Relaxed structures from a DFT study of Ag on C's site in SiC (P63mc)

They can include metastable forms and reference structures, such as a clean host or a free molecule. Learned potentials proposed many of the starting structures, and made any amorphous part.

A periodic cell (AgC91Si92, charge +3), relaxed in r2SCAN:
184
Lattice="1.5389 7.9964 10.0772 10.7724 7.9964 0 -9.2335 10.6619 0" pbc="T T T"
Si 6.154 5.341 0.006
Si -4.617 7.996 0
Si -1.546 7.991 0.008
Si 1.544 7.991 0.008
Si -3.081 10.657 0.004
Si -0.002 10.659 0.008
Si 3.078 10.659 0.003
Si -4.616 13.326 0.002
Si -1.539 13.325 0.006
Si 1.54 13.324 0.006
Si 4.624 13.322 0.006
Si 3.083 15.992 0.001
C 1.567 2.682 1.842
C 9.203 10.679 1.841
C 1.538 18.624 1.843
C 0 5.329 1.893
C 3.082 5.332 1.883
C -4.619 7.997 1.887
C -1.541 7.993 1.891
C 1.54 7.994 1.891
C 4.618 7.998 1.885
C 7.695 7.996 1.89
C -6.158 10.663 1.892
C -3.08 10.661 1.888
C -0.002 10.661 1.888
C 3.075 10.662 1.887
C 6.152 10.664 1.882
C -4.615 13.33 1.888
C -1.537 13.325 1.887
C 1.539 13.325 1.888
C 4.617 13.325 1.889
C 7.689 13.329 1.883
C -3.076 15.996 1.891
C 0.001 15.988 1.884
C 3.077 15.989 1.887
Si 10.771 9.774 2.063
Si -1.548 4.461 2.496
Si 1.547 4.46 2.497
Si -3.082 7.112 2.514
Si 0 7.113 2.518
Si 3.082 7.113 2.513
Si 6.15 7.108 2.518
Si -4.613 9.77 2.517
Si -1.54 9.772 2.517
Si 1.536 9.773 2.516
Si 4.61 9.774 2.511
Si 7.674 9.771 2.496
Si -6.138 12.436 2.5
Si -3.072 12.435 2.514
Si 0.001 12.436 2.519
Si 3.078 12.436 2.518
Si 6.152 12.439 2.514
Si -4.612 15.108 2.515
Si -1.541 15.098 2.514
Si 1.539 15.096 2.516
Si 4.621 15.099 2.514
Si -0.013 17.754 2.498
Si 3.089 17.755 2.499
C 1.556 4.48 4.405
C -0.001 7.11 4.411
C 3.082 7.125 4.407
C -4.617 9.775 4.411
C -1.54 9.773 4.409
C 1.533 9.772 4.408
C 4.598 9.772 4.407
C 7.654 9.768 4.403
C -6.116 12.434 4.408
C -3.063 12.431 4.408
C 0.002 12.434 4.411
C 3.077 12.436 4.411
C 6.15 12.441 4.411
C 9.216 12.477 4.404
C -4.609 15.108 4.412
C -1.55 15.09 4.409
C 1.538 15.094 4.414
C 4.628 15.094 4.409
C 7.69 15.121 4.408
C -0.025 17.736 4.407
C 3.102 17.737 4.407
C -3.079 17.771 4.413
Ag 1.535 20.434 4.38
Si -1.54 8.004 5.036
Si 1.537 8.004 5.034
Si 4.618 8.004 5.037
Si -3.074 10.655 5.037
Si -0.003 10.659 5.032
Si 3.062 10.663 5.033
Si 6.095 10.675 5.042
Si -4.554 13.339 5.047
Si -1.53 13.316 5.038
Si 1.539 13.313 5.037
Si 4.608 13.322 5.038
Si 7.65 13.375 5.046
Si -0.018 15.931 5.047
Si 3.095 15.932 5.048
Si -6.112 16.039 5.044
Si -3.072 15.995 5.042
Si 6.153 15.999 5.041
Si -0.001 5.355 5.051
Si -1.559 18.647 5.054
Si 4.637 18.647 5.056
Si 8.895 10.858 5.184
Si 1.539 18.267 5.186
Si 3.411 21.517 5.184
C 1.539 7.996 6.92
C -3.081 10.66 6.922
C -0.004 10.662 6.92
C 3.076 10.663 6.921
C 6.152 10.663 6.926
C -4.609 13.328 6.93
C -1.538 13.327 6.923
C 1.54 13.328 6.924
C 4.618 13.329 6.924
C 7.689 13.333 6.929
C 10.77 13.329 6.925
C -6.147 15.997 6.927
C -3.076 15.993 6.928
C -0.002 15.984 6.932
C 3.079 15.985 6.932
C 6.154 15.996 6.926
C 9.229 15.992 6.921
C -4.613 18.66 6.922
C -1.541 18.656 6.928
C 4.617 18.656 6.929
C 1.538 18.638 6.973
C -0.017 21.333 6.972
C 3.094 21.333 6.972
Si -0.006 8.885 7.537
Si 3.08 8.885 7.538
Si -1.546 11.551 7.541
Si 1.535 11.552 7.538
Si 4.612 11.556 7.545
Si -7.691 16.884 7.545
Si 7.652 11.577 7.602
Si -3.068 14.218 7.562
Si -0.001 14.203 7.562
Si 3.08 14.205 7.562
Si 6.149 14.225 7.562
Si 9.229 14.225 7.56
Si 1.539 16.828 7.605
Si -4.608 16.889 7.562
Si -1.543 16.874 7.565
Si 4.621 16.875 7.566
Si 7.693 16.883 7.556
Si -3.084 19.547 7.562
Si -0.023 19.534 7.579
Si 3.099 19.533 7.579
Si 6.162 19.544 7.562
Si 1.539 22.237 7.576
Si 4.661 22.236 7.601
C 3.081 8.883 9.435
C -1.557 11.56 9.434
C 1.538 11.554 9.436
C 4.632 11.56 9.436
C 10.769 16.88 9.435
C 3.078 24.858 9.435
C -3.079 14.218 9.452
C -0.001 14.212 9.454
C 3.079 14.213 9.454
C 6.157 14.22 9.453
C 9.235 14.217 9.452
C -4.617 16.883 9.454
C -1.539 16.88 9.454
C 1.538 16.871 9.474
C 4.615 16.88 9.454
C 7.695 16.883 9.451
C -3.078 19.549 9.454
C -0.002 19.545 9.456
C 3.076 19.545 9.456
C 6.151 19.547 9.45
C -1.542 22.218 9.473
C 1.539 22.209 9.454
C 4.624 22.212 9.471
Si 1.538 7.972 10
Si -0.023 10.676 9.998
Si 3.099 10.675 9.999
Si -1.544 13.333 10.071
Si 1.539 13.331 10.072
Si 4.622 13.335 10.071
Si 6.157 15.996 10.075
Si 9.229 15.993 10.068
Si -4.613 18.657 10.071
Si 7.687 18.659 10.069
Si 1.535 23.985 10.074

A periodic cell (AgC91Si92, atomic moments summing to 0.5 μB), relaxed in r2SCAN:
184
Lattice="1.5389 7.9964 10.0772 10.7724 7.9964 0 -9.2335 10.6619 0" pbc="T T T"
Si -4.613 8 0.007
Si -1.541 7.99 0.01
Si 1.544 7.988 0.01
Si -3.08 10.661 0.009
Si 0.001 10.656 0.013
Si 3.079 10.659 0.01
Si -1.538 13.328 0.01
Si 1.554 13.334 0.003
Si 4.624 13.331 0.009
Si 0.002 15.993 0.002
Si 3.087 15.993 0.004
C 1.581 2.691 1.802
C 9.184 10.685 1.811
C 1.533 18.618 1.826
C -0.003 5.326 1.879
C 3.086 5.334 1.877
C -4.617 7.997 1.894
C -1.54 7.992 1.894
C 1.543 7.99 1.895
C 4.621 7.998 1.886
C 7.699 7.998 1.885
C -6.162 10.662 1.884
C -3.082 10.662 1.895
C -0.003 10.659 1.896
C 3.075 10.659 1.895
C 6.152 10.662 1.884
C -4.612 13.332 1.881
C -1.539 13.326 1.893
C 1.541 13.327 1.892
C 4.621 13.325 1.896
C 7.693 13.327 1.887
C -3.068 16 1.879
C 0.001 15.991 1.89
C 3.079 15.997 1.895
Si 10.754 9.779 2.191
Si -1.543 4.437 2.504
Si 1.545 4.446 2.493
Si -3.079 7.106 2.52
Si 0.001 7.102 2.521
Si 3.086 7.106 2.527
Si 6.159 7.11 2.517
Si -4.622 9.774 2.522
Si -1.543 9.771 2.524
Si 1.536 9.768 2.525
Si 4.615 9.773 2.518
Si 7.689 9.775 2.5
Si -6.152 12.442 2.494
Si -3.078 12.441 2.529
Si 0.002 12.439 2.523
Si 3.079 12.438 2.521
Si 6.156 12.438 2.517
Si -4.605 15.111 2.51
Si -1.537 15.103 2.519
Si 1.541 15.104 2.519
Si 4.617 15.104 2.52
Si 0 17.766 2.509
Si 3.069 17.772 2.511
C 1.528 4.506 4.374
C -0.005 7.106 4.414
C 3.092 7.114 4.417
C -4.624 9.769 4.415
C -1.546 9.772 4.414
C 1.534 9.769 4.415
C 4.609 9.776 4.411
C 7.664 9.763 4.403
C -6.117 12.395 4.377
C -3.072 12.442 4.418
C 0.004 12.436 4.415
C 3.079 12.437 4.413
C 6.152 12.438 4.412
C 9.224 12.432 4.409
C -4.577 15.125 4.39
C -1.536 15.094 4.414
C 1.54 15.098 4.415
C 4.617 15.103 4.414
C 7.692 15.103 4.414
C -0.027 17.739 4.41
C -3.074 17.774 4.413
C 3.068 17.762 4.417
Ag 1.926 20.63 4.451
Si -0.004 5.332 5.038
Si -1.541 7.998 5.036
Si 1.545 7.989 5.035
Si 4.62 8 5.036
Si -3.084 10.667 5.037
Si -0.004 10.659 5.034
Si 3.07 10.66 5.034
Si 6.13 10.665 5.037
Si -1.538 13.32 5.037
Si 1.54 13.32 5.036
Si 4.613 13.327 5.035
Si 7.678 13.335 5.041
Si -3.063 15.998 5.038
Si -0.006 15.961 5.045
Si 3.077 15.973 5.046
Si 6.153 15.993 5.04
Si -1.548 18.652 5.043
Si 4.613 18.651 5.045
Si 9.068 10.71 5.126
Si -4.612 13.363 5.069
Si -6.116 15.983 5.064
Si 1.495 18.467 5.152
Si -7.014 13.725 5.365
C 1.536 7.996 6.92
C -3.082 10.654 6.921
C -0.004 10.663 6.919
C 3.079 10.663 6.919
C 6.158 10.664 6.921
C -1.527 13.329 6.922
C 1.545 13.329 6.922
C 4.62 13.331 6.918
C 7.694 13.329 6.927
C 10.776 13.32 6.923
C -3.07 15.995 6.93
C 0.003 15.986 6.934
C 3.08 15.989 6.933
C 6.153 15.995 6.927
C 9.23 15.988 6.921
C -4.604 18.668 6.922
C -1.534 18.657 6.93
C 4.613 18.663 6.932
C -4.57 13.313 6.963
C -6.138 16.035 6.957
C 1.532 18.622 6.994
C -0.022 21.328 6.973
C 3.085 21.326 7.063
Si -0.004 8.884 7.54
Si 3.082 8.882 7.54
Si -1.55 11.555 7.541
Si 1.537 11.552 7.54
Si 4.622 11.555 7.54
Si 7.676 11.563 7.583
Si -3.058 14.215 7.57
Si 0.005 14.209 7.558
Si 3.083 14.212 7.558
Si 6.155 14.221 7.556
Si 9.237 14.214 7.556
Si 1.539 16.849 7.597
Si -7.685 16.882 7.556
Si -4.604 16.898 7.568
Si -1.536 16.879 7.565
Si 4.617 16.883 7.564
Si 7.694 16.88 7.554
Si -0.007 19.539 7.586
Si 3.079 19.54 7.591
Si 6.165 19.547 7.57
Si -3.074 19.55 7.558
Si 1.538 22.216 7.585
Si 4.664 22.237 7.57
C 3.082 8.882 9.43
C -1.557 11.563 9.424
C 1.538 11.554 9.428
C 4.637 11.563 9.419
C 6.16 14.221 9.448
C 9.239 14.218 9.448
C 7.697 16.883 9.45
C 10.771 16.881 9.43
C 3.08 24.861 9.438
C -3.069 14.224 9.462
C 0.001 14.213 9.451
C 3.08 14.213 9.45
C -4.607 16.887 9.46
C -1.534 16.882 9.459
C 1.541 16.866 9.478
C 4.617 16.88 9.458
C -3.075 19.55 9.452
C -0.001 19.545 9.47
C 3.079 19.541 9.475
C 6.152 19.545 9.462
C -1.54 22.22 9.465
C 1.537 22.214 9.47
C 4.642 22.223 9.476
Si 1.539 7.978 10.029
Si -0.02 10.673 10.019
Si 3.098 10.673 10.015
Si -1.54 13.33 10.074
Si 1.539 13.325 10.068
Si 4.624 13.331 10.068
Si 7.699 13.337 10.075
Si 6.159 15.995 10.076
Si 9.237 15.995 10.068
Si -4.616 18.66 10.072
Si 7.692 18.661 10.071
Si -3.075 21.327 10.075

A periodic cell (AgC91Si92, charge +2, atomic moments summing to 0.5 μB), relaxed in r2SCAN:
184
Lattice="1.5389 7.9964 10.0772 10.7724 7.9964 0 -9.2335 10.6619 0" pbc="T T T"
Si 6.152 5.34 0.009
Si -4.617 7.996 0.002
Si -1.545 7.985 0.013
Si 1.543 7.986 0.013
Si 4.617 7.998 0.001
Si -3.083 10.657 0.009
Si -0.001 10.655 0.015
Si 3.079 10.658 0.006
Si -4.621 13.327 0.002
Si -1.542 13.326 0.012
Si 1.54 13.324 0.01
Si 4.624 13.323 0.006
C 1.604 2.7 1.798
C 9.177 10.693 1.805
C 1.54 18.593 1.809
C -0.001 5.321 1.891
C 3.086 5.332 1.883
C -4.621 7.996 1.889
C -1.543 7.989 1.895
C 1.54 7.989 1.894
C 4.621 7.995 1.889
C 7.702 7.999 1.891
Si 10.782 9.779 1.941
C -6.163 10.663 1.894
C -3.082 10.658 1.893
C -0.002 10.656 1.894
C 3.076 10.659 1.889
C 6.151 10.663 1.882
C -4.613 13.328 1.889
C -1.539 13.325 1.893
C 1.538 13.323 1.891
C 4.616 13.324 1.889
C 7.687 13.328 1.883
C -3.075 15.997 1.892
C 0.001 15.986 1.884
C 3.077 15.986 1.886
Si -1.552 4.448 2.497
Si 1.551 4.449 2.496
Si -3.084 7.108 2.516
Si -0.001 7.105 2.519
Si 3.082 7.109 2.514
Si 6.157 7.108 2.52
Si -4.618 9.77 2.52
Si -1.542 9.768 2.521
Si 1.538 9.769 2.518
Si 4.612 9.771 2.511
Si 7.683 9.777 2.495
Si -6.142 12.441 2.501
Si -3.075 12.435 2.517
Si 0 12.434 2.519
Si 3.077 12.435 2.517
Si 6.151 12.438 2.513
Si -4.61 15.105 2.515
Si -1.54 15.101 2.515
Si 1.539 15.097 2.515
Si 4.618 15.099 2.514
Si -0.001 17.755 2.499
Si 3.079 17.755 2.502
Ag 1.5 20.411 4.224
C 1.55 4.46 4.408
C -0.003 7.101 4.412
C 3.085 7.114 4.409
C -4.626 9.773 4.414
C -1.545 9.767 4.411
C 1.532 9.768 4.41
C 4.606 9.768 4.407
C 7.673 9.77 4.408
C -6.134 12.435 4.413
C -3.07 12.432 4.41
C -0.001 12.432 4.41
C 3.074 12.434 4.409
C 6.148 12.439 4.412
C 9.218 12.458 4.41
C -4.607 15.106 4.412
C -1.543 15.094 4.41
C 1.538 15.094 4.412
C 4.619 15.096 4.409
C 7.684 15.113 4.411
C -0.012 17.749 4.413
C 3.088 17.748 4.414
C -3.071 17.772 4.414
Si -0.003 5.341 5.045
Si -1.544 7.995 5.033
Si 1.538 7.995 5.028
Si 4.623 7.998 5.036
Si -3.08 10.654 5.033
Si -0.006 10.656 5.029
Si 3.066 10.659 5.029
Si 6.11 10.67 5.039
Si -4.572 13.336 5.045
Si -1.532 13.318 5.035
Si 1.536 13.313 5.035
Si 4.605 13.323 5.035
Si 7.657 13.361 5.046
Si -0.011 15.943 5.048
Si 3.086 15.944 5.048
Si -6.12 16.02 5.04
Si -3.069 15.995 5.041
Si 6.147 15.996 5.041
Si -1.549 18.651 5.055
Si 4.626 18.65 5.055
Si 8.955 10.823 5.211
Si 1.54 18.336 5.215
Si 3.324 21.464 5.186
C 1.539 7.99 6.914
C -3.085 10.656 6.916
C -0.006 10.658 6.915
C 3.077 10.659 6.914
C 6.154 10.662 6.923
C -4.609 13.327 6.931
C -1.54 13.326 6.918
C 1.536 13.322 6.919
C 4.613 13.33 6.918
C 7.686 13.329 6.933
C 10.768 13.323 6.922
C -6.146 15.99 6.923
C -3.073 15.994 6.928
C 0.001 15.982 6.935
C 3.075 15.983 6.935
C 6.151 15.993 6.927
C 9.228 15.988 6.917
C -4.613 18.657 6.919
C -1.54 18.656 6.934
C 4.616 18.655 6.934
C 1.538 18.625 7.012
C -0.027 21.335 7.008
C 3.096 21.332 6.994
Si -0.005 8.88 7.535
Si 3.08 8.88 7.537
Si 1.534 11.547 7.536
Si -1.551 11.551 7.534
Si 4.615 11.556 7.538
Si -7.69 16.874 7.54
Si 7.654 11.572 7.612
Si -3.067 14.218 7.562
Si -0.002 14.2 7.561
Si 3.073 14.201 7.562
Si 6.144 14.222 7.562
Si 9.228 14.221 7.559
Si 1.538 16.831 7.618
Si -4.608 16.886 7.56
Si -1.539 16.873 7.569
Si 4.617 16.873 7.568
Si 7.692 16.88 7.554
Si -3.085 19.547 7.563
Si -0.02 19.533 7.595
Si 3.095 19.534 7.591
Si 6.162 19.543 7.563
Si 1.538 22.23 7.586
Si 4.654 22.228 7.602
C 3.083 8.879 9.427
C -1.566 11.561 9.415
C 1.537 11.552 9.426
C 4.639 11.564 9.416
C 7.693 16.88 9.449
C 10.765 16.874 9.426
C 3.078 24.848 9.419
C -3.078 14.218 9.453
C -0.003 14.21 9.454
C 3.077 14.21 9.454
C 6.156 14.221 9.453
C 9.232 14.213 9.451
C -4.614 16.882 9.452
C -1.538 16.879 9.458
C 1.537 16.865 9.485
C 4.613 16.879 9.457
C -3.078 19.547 9.454
C -0.003 19.543 9.469
C 3.077 19.543 9.465
C 6.151 19.546 9.453
C -1.547 22.219 9.481
C 1.538 22.207 9.462
C 4.625 22.212 9.473
Si 1.538 7.963 9.996
Si -0.032 10.675 9.992
Si 3.107 10.677 9.991
Si -1.544 13.326 10.068
Si 1.536 13.322 10.069
Si 4.621 13.33 10.069
Si 9.23 15.992 10.067
Si -4.617 18.657 10.071
Si 7.688 18.657 10.066
Si 1.537 23.986 10.073
Si 4.621 23.989 10.076

A periodic cell (AgC91Si92, charge +1), relaxed in r2SCAN:
184
Lattice="1.5389 7.9964 10.0772 10.7724 7.9964 0 -9.2335 10.6619 0" pbc="T T T"
Si 6.156 5.333 0.004
Si -4.62 7.995 0.004
Si -1.545 7.98 0.021
Si 1.541 7.98 0.021
Si 4.617 7.995 0.001
Si -0.002 10.645 0.012
Si -3.082 10.656 0.011
Si 3.077 10.656 0.011
Si -1.539 13.323 0.01
Si 1.541 13.322 0.007
Si 4.618 13.322 0.005
Si 3.079 15.992 0
C 1.583 2.702 1.815
C 9.19 10.698 1.816
C 1.538 18.647 1.845
C -0.001 5.329 1.891
C 3.087 5.333 1.886
C -4.626 7.997 1.892
C -1.547 7.987 1.904
C 1.544 7.987 1.904
C 4.621 7.995 1.889
C 7.695 8 1.882
C -6.158 10.668 1.884
C -3.082 10.658 1.896
C -0.002 10.656 1.897
C 3.077 10.657 1.895
C 6.151 10.663 1.882
C -4.612 13.33 1.886
C -1.537 13.326 1.894
C 1.538 13.322 1.888
C 4.613 13.325 1.89
C 7.684 13.33 1.887
C -3.072 15.994 1.892
C 0.002 15.993 1.885
C 3.074 15.994 1.885
Si 10.772 9.84 2.181
Si -1.549 4.456 2.502
Si 1.547 4.456 2.502
Si -3.089 7.109 2.523
Si -0.002 7.107 2.525
Si 3.085 7.108 2.522
Si 6.157 7.109 2.521
Si -4.622 9.772 2.522
Si -1.542 9.767 2.523
Si 1.537 9.768 2.524
Si 4.616 9.771 2.517
Si 7.688 9.777 2.496
Si -6.149 12.443 2.499
Si -3.075 12.435 2.52
Si 0.001 12.433 2.524
Si 3.076 12.434 2.522
Si 6.15 12.438 2.517
Si -4.61 15.106 2.519
Si -1.536 15.101 2.525
Si 1.539 15.097 2.515
Si 4.611 15.101 2.525
Si -0.005 17.769 2.502
Si 3.08 17.771 2.504
C 1.545 4.467 4.404
C -0.002 7.106 4.417
C 3.081 7.113 4.415
C -4.622 9.771 4.416
C -1.544 9.767 4.415
C 1.536 9.769 4.416
C 4.614 9.767 4.412
C 7.682 9.773 4.403
C -6.141 12.44 4.409
C -3.076 12.43 4.413
C -0.002 12.429 4.417
C 3.078 12.429 4.416
C 6.153 12.435 4.412
C 9.226 12.461 4.404
C -4.611 15.105 4.414
C -1.542 15.089 4.418
C 1.538 15.072 4.402
C 4.615 15.091 4.418
C 7.685 15.108 4.416
C -3.076 17.769 4.416
C -0.048 17.752 4.39
C 3.12 17.761 4.39
Ag 1.546 19.986 4.412
Si -0.003 5.341 5.044
Si -1.545 7.995 5.039
Si 1.538 7.996 5.038
Si 4.621 7.995 5.039
Si -3.082 10.653 5.038
Si -0.005 10.655 5.036
Si 3.074 10.656 5.037
Si 6.132 10.667 5.04
Si -4.588 13.335 5.045
Si -1.538 13.318 5.039
Si 1.538 13.309 5.04
Si 4.613 13.321 5.038
Si 7.671 13.346 5.042
Si -6.132 16.013 5.041
Si -3.069 15.991 5.043
Si 6.144 15.992 5.042
Si -1.547 18.656 5.047
Si 9.068 10.774 5.117
Si 0.008 15.951 5.065
Si 3.065 15.955 5.067
Si 4.625 18.656 5.05
Si 3.249 21.442 5.119
Si 1.536 17.904 5.38
C 1.539 7.992 6.923
C -3.088 10.654 6.922
C -0.006 10.658 6.921
C 3.08 10.658 6.922
C 6.16 10.654 6.923
C -4.616 13.323 6.93
C -1.545 13.318 6.924
C 1.539 13.322 6.929
C 4.622 13.318 6.923
C 7.693 13.325 6.928
C 10.77 13.322 6.925
C -6.153 15.99 6.926
C -3.079 15.989 6.929
C 6.153 15.99 6.929
C 9.23 15.987 6.924
C -4.612 18.654 6.925
C -1.532 18.651 6.931
C 4.608 18.654 6.932
C -0.021 15.965 6.961
C 3.098 15.965 6.961
C -0.007 21.327 6.956
C 3.085 21.327 6.955
C 1.538 18.621 7.088
Si -0.005 8.881 7.544
Si 3.081 8.88 7.544
Si -1.553 11.545 7.542
Si 1.537 11.547 7.542
Si 4.624 11.547 7.543
Si -7.694 16.878 7.549
Si 7.676 11.559 7.58
Si -3.076 14.213 7.561
Si -0.009 14.194 7.571
Si 3.086 14.195 7.57
Si 6.152 14.216 7.559
Si 9.231 14.216 7.559
Si 1.538 16.819 7.621
Si -4.613 16.88 7.559
Si -1.543 16.868 7.574
Si 4.619 16.869 7.574
Si 7.691 16.877 7.555
Si -3.075 19.541 7.56
Si -0.008 19.537 7.591
Si 3.084 19.537 7.59
Si 6.152 19.541 7.562
Si 1.539 22.219 7.574
Si 4.637 22.22 7.581
C 3.081 8.885 9.435
C -1.561 11.557 9.427
C 1.538 11.55 9.432
C 4.637 11.557 9.426
C 7.692 16.88 9.449
C 10.767 16.881 9.436
C 3.077 24.864 9.437
C -3.082 14.216 9.454
C -0.004 14.201 9.463
C 3.08 14.202 9.462
C 6.158 14.216 9.452
C 9.234 14.214 9.452
C 1.537 16.845 9.503
C -4.618 16.882 9.453
C -1.54 16.876 9.466
C 4.614 16.877 9.465
C -3.076 19.545 9.453
C -0.005 19.543 9.473
C 3.079 19.542 9.471
C 6.149 19.543 9.454
C -1.539 22.214 9.464
C 1.539 22.207 9.458
C 4.621 22.211 9.462
Si 1.538 7.984 10.027
Si -0.024 10.676 10.013
Si 3.1 10.675 10.013
Si -1.548 13.325 10.074
Si 1.538 13.321 10.075
Si 4.624 13.325 10.073
Si 9.231 15.993 10.067
Si -4.616 18.659 10.069
Si 7.688 18.657 10.069
Si -3.075 21.321 10.075
Si 1.538 23.985 10.076

A periodic cell (AgC47Si48, charge +3), relaxed in HSE06:
96
Lattice="0 0 10.0772 9.2335 5.3309 0 0 10.6619 0" pbc="T T T"
Si 0 5.334 0
Si 3.085 5.342 0.005
Si 6.152 5.328 0.001
Si 1.545 7.983 0.005
Si 4.603 7.996 0.004
Si 3.083 10.659 0
Si 6.148 10.673 0.004
Si 4.631 13.327 0.004
Si 7.689 13.314 0.005
C 1.569 2.681 1.847
C 7.666 8.011 1.848
C -0.001 10.626 1.847
C 4.622 2.668 1.889
C 0 5.325 1.896
C 3.085 5.333 1.89
C 6.159 5.332 1.896
C 1.538 7.989 1.889
C 4.612 7.999 1.889
C 3.074 10.663 1.895
C 6.149 10.662 1.889
C 7.696 13.32 1.89
Si 0.001 1.775 2.033
Si 4.617 4.441 2.517
Si 1.548 4.459 2.5
Si 3.077 7.108 2.51
Si 6.135 7.105 2.501
Si 1.549 9.756 2.5
Si 4.614 9.772 2.517
Si 7.684 9.789 2.499
Si 3.096 12.436 2.501
Si 6.155 12.436 2.51
Si 9.232 12.435 2.516
Si 7.682 15.086 2.502
C 4.625 4.446 4.414
C 1.557 4.474 4.407
C 3.076 7.111 4.403
C 6.117 7.106 4.41
Ag 9.222 7.104 4.36
C 1.561 9.74 4.407
C 4.608 9.776 4.415
C 7.678 9.807 4.407
C 3.115 12.435 4.407
C 6.158 12.433 4.403
C 9.232 12.428 4.414
C 7.675 15.069 4.41
Si 3.118 5.363 5.048
Si 1.548 7.942 5.049
Si 4.562 8.012 5.046
Si 6.114 10.696 5.049
Si 4.665 13.343 5.047
Si 7.683 13.27 5.047
Si 0.001 5.338 5.055
Si 6.149 5.325 5.057
Si 3.085 10.656 5.055
Si 1.877 2.859 5.189
Si 7.347 8.198 5.193
Si 0.002 10.266 5.19
C 0 5.333 6.928
C 3.086 5.336 6.928
C 6.154 5.328 6.929
C 1.539 7.985 6.929
C 4.607 7.999 6.927
C 3.079 10.659 6.928
C 6.147 10.666 6.928
C 4.626 13.33 6.927
C 7.693 13.315 6.927
C 1.558 2.676 6.973
C 7.675 8.007 6.975
C 0 10.638 6.974
Si 0.001 3.579 7.564
Si 3.13 3.582 7.594
Si 1.545 6.212 7.57
Si 4.62 6.226 7.569
Si 7.674 6.206 7.564
Si 0 8.826 7.594
Si 3.071 8.882 7.57
Si 6.105 8.913 7.595
Si 1.561 11.537 7.564
Si 7.69 11.543 7.57
Si 4.614 11.557 7.569
Si 6.164 14.212 7.57
C 0.002 3.555 9.445
C 7.694 6.218 9.445
C 1.542 11.549 9.445
C 3.105 3.569 9.46
C 1.542 6.212 9.457
C 4.622 6.224 9.457
C 0.001 8.854 9.46
C 3.071 8.886 9.457
C 6.13 8.899 9.46
C 7.694 11.543 9.458
C 4.614 11.555 9.457
C 6.164 14.216 9.458
Si 1.567 2.68 10.008
Si 7.667 8.011 10.008
Si 0 10.629 10.008

A periodic cell (AgC47Si48, charge +2, net moment 1 μB), relaxed in HSE06:
96
Lattice="0 0 10.0772 9.2335 5.3309 0 0 10.6619 0" pbc="T T T"
Si 0.001 5.332 0.004
Si 3.089 5.34 0.005
Si 6.155 5.329 0.006
Si 1.544 7.982 0.009
Si 4.604 8 0.009
Si 3.08 10.661 0.003
Si 6.146 10.672 0.009
Si 4.631 13.331 0.005
Si 7.692 13.313 0.009
C 1.607 2.704 1.804
C 7.647 8.026 1.819
C 0.003 10.602 1.818
Si 0.019 1.785 1.95
C 0.001 5.324 1.899
C 3.087 5.335 1.892
C 6.163 5.334 1.901
C 1.54 7.989 1.895
C 4.614 8.001 1.895
C 3.074 10.664 1.898
C 6.151 10.664 1.895
C 4.627 13.331 1.892
C 7.697 13.32 1.896
Si 1.55 4.449 2.501
Si 4.62 4.443 2.519
Si 0.001 7.103 2.52
Si 3.079 7.109 2.514
Si 6.148 7.112 2.505
Si 1.54 9.762 2.505
Si 4.614 9.775 2.52
Si 7.687 9.778 2.505
Si 3.09 12.443 2.501
Si 6.157 12.437 2.514
Si 7.695 15.094 2.505
Ag 9.178 7.081 4.227
C 4.624 4.445 4.415
C 1.549 4.458 4.41
C 3.077 7.11 4.408
C 6.133 7.107 4.417
C 1.552 9.753 4.415
C 4.609 9.775 4.418
C 7.684 9.793 4.415
C 3.097 12.437 4.41
C 6.156 12.434 4.407
C 9.232 12.429 4.418
C 7.684 15.084 4.417
Si 3.106 5.352 5.045
Si 1.545 7.954 5.049
Si 4.575 8.009 5.048
Si 6.122 10.688 5.049
Si 4.648 13.339 5.046
Si 7.686 13.284 5.048
Si 0.001 5.334 5.053
Si 6.151 5.327 5.056
Si 3.082 10.659 5.053
Si 1.783 2.805 5.179
Si 7.407 8.164 5.219
Si 0.003 10.333 5.215
C 0 5.331 6.929
C 3.084 5.336 6.925
C 6.153 5.328 6.931
C 1.54 7.985 6.929
C 4.607 7.998 6.929
C 3.079 10.659 6.929
C 6.147 10.666 6.929
C 4.625 13.328 6.925
C 7.692 13.316 6.929
C 1.559 2.676 6.984
C 7.664 8.012 7.01
C -0.001 10.627 7.008
Si 0.001 3.575 7.574
Si 3.125 3.58 7.583
Si 1.545 6.212 7.57
Si 4.618 6.225 7.57
Si 7.674 6.206 7.578
Si 0 8.825 7.599
Si 3.07 8.882 7.57
Si 6.105 8.913 7.6
Si 1.559 11.538 7.573
Si 7.689 11.543 7.57
Si 4.615 11.557 7.569
Si 6.163 14.211 7.57
C 0.004 3.56 9.448
C 3.118 3.576 9.443
C 1.547 11.548 9.448
C 1.545 6.211 9.459
C 4.624 6.227 9.46
C 7.691 6.216 9.451
C 0.002 8.841 9.456
C 3.07 8.885 9.46
C 6.12 8.907 9.457
C 7.692 11.541 9.46
C 4.613 11.558 9.459
C 6.168 14.216 9.46
Si 1.579 2.687 10.006
Si 7.662 8.015 10.013
Si 0.002 10.622 10.012
